Relaxed structures: P42/mnm RuO2(100) on P63/mmc Ti2InN(0001)

6 cells of RuO2(100) on 10 of Ti2InN(0001), with [01-1] along [1-100]; the film is strained by +0.2% and −2.7% in the plane and +1.8% along its normal. The learned potential PET-MAD placed the film on the substrate, for up to three pairs of terminations. DFT then relaxed up to 6 Å on each side of the interface, with the rest of the substrate held and the rest of the film rigid, and the same atoms of each slab alone.

The interface (20 In, 20 N, 72 O, 36 Ru and 40 Ti atoms), relaxed in r2SCAN+rVV10:
188
Lattice="0 5.3086 0 -15.3247 0 0 0 0 40.32" pbc="T T F"
In -12.268 1.757 7.091
In -9.203 1.757 7.091
In -6.138 1.757 7.091
In -3.073 1.757 7.091
In -0.008 1.757 7.091
In -13.8 4.412 7.091
In -10.736 4.412 7.091
In -7.671 4.412 7.091
In -4.606 4.412 7.091
In -1.541 4.412 7.091
Ti -13.796 0.88 9.546
Ti -10.731 0.88 9.546
Ti -7.666 0.88 9.546
Ti -4.601 0.88 9.546
Ti -1.536 0.88 9.546
Ti -12.263 3.534 9.546
Ti -9.198 3.534 9.546
Ti -6.133 3.534 9.546
Ti -3.068 3.534 9.546
Ti -0.004 3.534 9.546
N -13.796 2.651 10.656
N -10.732 2.651 10.656
N -7.667 2.651 10.656
N -4.602 2.651 10.656
N -1.537 2.651 10.656
N -12.264 5.306 10.656
N -9.199 5.306 10.656
N -6.134 5.306 10.656
N -3.069 5.306 10.656
N -0.004 5.306 10.656
Ti -12.263 1.766 11.758
Ti -9.198 1.766 11.758
Ti -6.133 1.766 11.758
Ti -3.068 1.766 11.758
Ti -0.003 1.766 11.758
Ti -13.795 4.42 11.758
Ti -10.73 4.42 11.758
Ti -7.665 4.42 11.758
Ti -4.601 4.42 11.758
Ti -1.536 4.42 11.758
In -13.792 0.885 14.114
In -10.727 0.885 14.114
In -7.662 0.885 14.114
In -4.597 0.885 14.114
In -1.532 0.885 14.114
In -12.26 3.539 14.114
In -9.195 3.539 14.114
In -6.13 3.539 14.114
In -3.065 3.539 14.114
In 0 3.539 14.114
Ti -9.166 1.763 16.45
Ti -12.311 1.737 16.46
Ti -6.107 1.792 16.473
Ti -0.02 1.753 16.545
Ti -13.76 4.38 16.49
Ti -10.718 4.414 16.489
Ti -7.685 4.434 16.456
Ti -4.611 4.441 16.529
Ti -3.03 1.777 16.631
Ti -1.567 4.481 16.588
N -10.712 2.632 17.357
N -15.313 0 17.489
N -6.16 0.021 17.572
N -3.121 0.025 17.623
N -7.664 2.686 17.553
N -12.238 5.255 17.593
N -9.205 5.307 17.571
N -13.74 2.6 17.675
N -4.566 2.658 17.687
N -1.526 2.693 17.658
Ti -7.683 0.868 18.725
Ti -10.758 1.002 18.656
Ti -15.244 3.527 18.691
Ti -13.758 0.746 18.828
Ti -12.177 3.463 18.829
Ti -6.12 3.524 18.777
Ti -9.092 3.594 18.837
Ti -4.699 0.885 18.898
Ti -3.119 3.638 18.89
Ti -1.258 0.961 19.439
O -6.368 1.778 19.758
O -10.504 2.836 19.821
O -7.545 4.49 19.846
O -12.314 1.237 19.999
O -15.036 4.956 19.975
O -2.258 2.587 20.183
Ru -13.024 4.65 20.819
Ru -3.201 0.845 20.886
Ru -10.458 1.102 21.046
Ru -7.96 2.633 21.014
Ru -0.295 2.851 20.995
Ru -5.353 4.604 20.987
O -1.008 1.099 21.515
O -13.831 2.991 21.681
O -3.657 4.524 21.743
O -11.267 4.718 21.736
O -8.718 1.052 21.822
O -6.258 3.033 21.898
O -8.831 3.725 22.349
O -6.273 0.291 22.384
O -3.728 1.996 22.424
O -11.418 2.091 22.424
O -1.161 3.839 22.425
O -13.912 0.316 22.467
Ru -0.378 0.148 23.201
Ru -13.177 1.933 23.219
Ru -10.597 3.66 23.232
Ru -8.017 0.029 23.266
Ru -5.509 1.891 23.253
Ru -2.922 3.6 23.275
O -7.29 1.662 24.118
O -14.967 1.77 24.06
O -12.39 3.534 24.079
O -4.707 3.47 24.128
O -9.817 5.239 24.109
O -2.177 5.272 24.063
O -12.409 0.863 24.645
O -9.846 2.597 24.643
O -4.733 0.824 24.65
O -2.165 2.591 24.68
O -7.26 4.319 24.66
O -14.957 4.406 24.652
Ru -10.621 1.008 25.505
Ru -2.951 0.994 25.509
Ru -8.064 2.753 25.517
Ru -0.395 2.784 25.515
Ru -5.502 4.533 25.523
Ru -13.175 4.562 25.501
O -8.839 1.178 26.381
O -1.177 1.178 26.381
O -13.948 2.947 26.381
O -6.285 2.947 26.381
O -11.394 4.717 26.381
O -3.731 4.717 26.381
O -13.95 0.293 26.913
O -6.288 0.293 26.913
O -11.396 2.062 26.913
O -3.734 2.062 26.913
O -8.842 3.832 26.913
O -1.179 3.832 26.913
Ru -8.055 0.116 27.786
Ru -0.393 0.116 27.786
Ru -13.163 1.886 27.786
Ru -5.501 1.886 27.786
Ru -10.609 3.655 27.786
Ru -2.947 3.655 27.786
O -14.939 1.709 28.643
O -7.277 1.709 28.643
O -12.385 3.479 28.643
O -4.723 3.479 28.643
O -9.831 5.248 28.643
O -2.169 5.248 28.643
O -12.386 0.823 29.207
O -4.723 0.823 29.207
O -9.831 2.592 29.207
O -2.169 2.592 29.207
O -14.94 4.362 29.207
O -7.277 4.362 29.207
Ru -10.606 0.992 30.07
Ru -2.943 0.992 30.07
Ru -8.052 2.761 30.07
Ru -0.389 2.761 30.07
Ru -13.16 4.531 30.07
Ru -5.497 4.531 30.07
O -8.825 1.16 30.925
O -1.162 1.16 30.925
O -13.933 2.929 30.925
O -6.271 2.929 30.925
O -11.379 4.699 30.925
O -3.717 4.699 30.925
O -13.92 0.262 31.511
O -6.258 0.262 31.511
O -11.366 2.031 31.511
O -3.703 2.031 31.511
O -8.812 3.801 31.511
O -1.149 3.801 31.511
Ru -8.097 0.171 32.351
Ru -0.435 0.171 32.351
Ru -13.206 1.94 32.351
Ru -5.543 1.94 32.351
Ru -10.651 3.71 32.351
Ru -2.989 3.71 32.351
O -14.822 1.542 33.265
O -7.16 1.542 33.265
O -12.268 3.312 33.265
O -4.606 3.312 33.265
O -9.714 5.081 33.265
O -2.052 5.081 33.265

The strained slab of P42/mnm RuO2(100) alone (72 O and 36 Ru atoms), relaxed in r2SCAN+rVV10:
108
Lattice="0 5.3086 0 -15.3247 0 0 0 0 26.88" pbc="T T F"
O -12.227 0.595 6.807
O -4.564 0.595 6.807
O -9.673 2.364 6.807
O -2.01 2.364 6.807
O -14.781 4.134 6.807
O -7.119 4.134 6.807
Ru -10.63 1.02 7.746
Ru -2.967 1.02 7.745
Ru -8.076 2.79 7.746
Ru -0.413 2.79 7.745
Ru -13.184 4.559 7.746
Ru -5.521 4.559 7.745
O -8.787 1.108 8.583
O -1.125 1.108 8.583
O -13.895 2.877 8.583
O -6.233 2.877 8.583
O -11.341 4.647 8.583
O -3.679 4.647 8.583
O -13.913 0.24 9.173
O -6.251 0.24 9.173
O -11.359 2.009 9.173
O -3.697 2.009 9.173
O -8.805 3.779 9.173
O -1.143 3.779 9.173
Ru -8.03 0.071 10.023
Ru -0.368 0.071 10.023
Ru -13.139 1.841 10.023
Ru -5.476 1.84 10.023
Ru -10.585 3.61 10.023
Ru -2.922 3.61 10.023
O -14.925 1.68 10.882
O -7.263 1.679 10.882
O -12.371 3.449 10.882
O -4.708 3.449 10.882
O -9.817 5.218 10.882
O -2.154 5.219 10.882
O -12.373 0.798 11.448
O -4.71 0.799 11.448
O -9.819 2.568 11.448
O -2.156 2.568 11.448
O -14.927 4.337 11.448
O -7.265 4.338 11.448
Ru -10.597 0.973 12.309
Ru -2.935 0.973 12.309
Ru -8.043 2.743 12.309
Ru -0.381 2.743 12.309
Ru -13.151 4.512 12.309
Ru -5.489 4.512 12.309
O -8.819 1.145 13.173
O -1.156 1.145 13.173
O -13.927 2.915 13.173
O -6.264 2.915 13.173
O -11.373 4.684 13.173
O -3.71 4.684 13.173
O -13.929 0.26 13.704
O -6.267 0.26 13.704
O -11.375 2.03 13.704
O -3.713 2.03 13.704
O -8.821 3.799 13.704
O -1.159 3.799 13.704
Ru -8.034 0.084 14.578
Ru -0.372 0.084 14.578
Ru -13.143 1.853 14.578
Ru -5.48 1.853 14.578
Ru -10.588 3.623 14.578
Ru -2.926 3.623 14.578
O -14.918 1.676 15.434
O -7.256 1.676 15.434
O -12.364 3.446 15.434
O -4.702 3.446 15.434
O -9.81 5.215 15.434
O -2.148 5.215 15.434
O -12.365 0.79 15.998
O -4.702 0.79 15.998
O -9.81 2.56 15.998
O -2.148 2.56 15.998
O -14.919 4.329 15.998
O -7.256 4.329 15.998
Ru -10.585 0.959 16.861
Ru -2.922 0.959 16.861
Ru -8.031 2.729 16.861
Ru -0.368 2.729 16.861
Ru -13.139 4.498 16.861
Ru -5.476 4.498 16.861
O -8.804 1.127 17.716
O -1.141 1.127 17.716
O -13.912 2.897 17.716
O -6.25 2.897 17.716
O -11.358 4.666 17.716
O -3.696 4.666 17.716
O -13.899 0.229 18.303
O -6.237 0.229 18.303
O -11.345 1.999 18.303
O -3.683 1.999 18.303
O -8.791 3.768 18.303
O -1.128 3.768 18.303
Ru -8.076 0.138 19.142
Ru -0.414 0.138 19.142
Ru -13.185 1.908 19.142
Ru -5.522 1.908 19.142
Ru -10.63 3.677 19.142
Ru -2.968 3.677 19.142
O -14.802 1.509 20.056
O -7.139 1.509 20.056
O -12.247 3.279 20.056
O -4.585 3.279 20.056
O -9.693 5.048 20.056
O -2.031 5.048 20.056
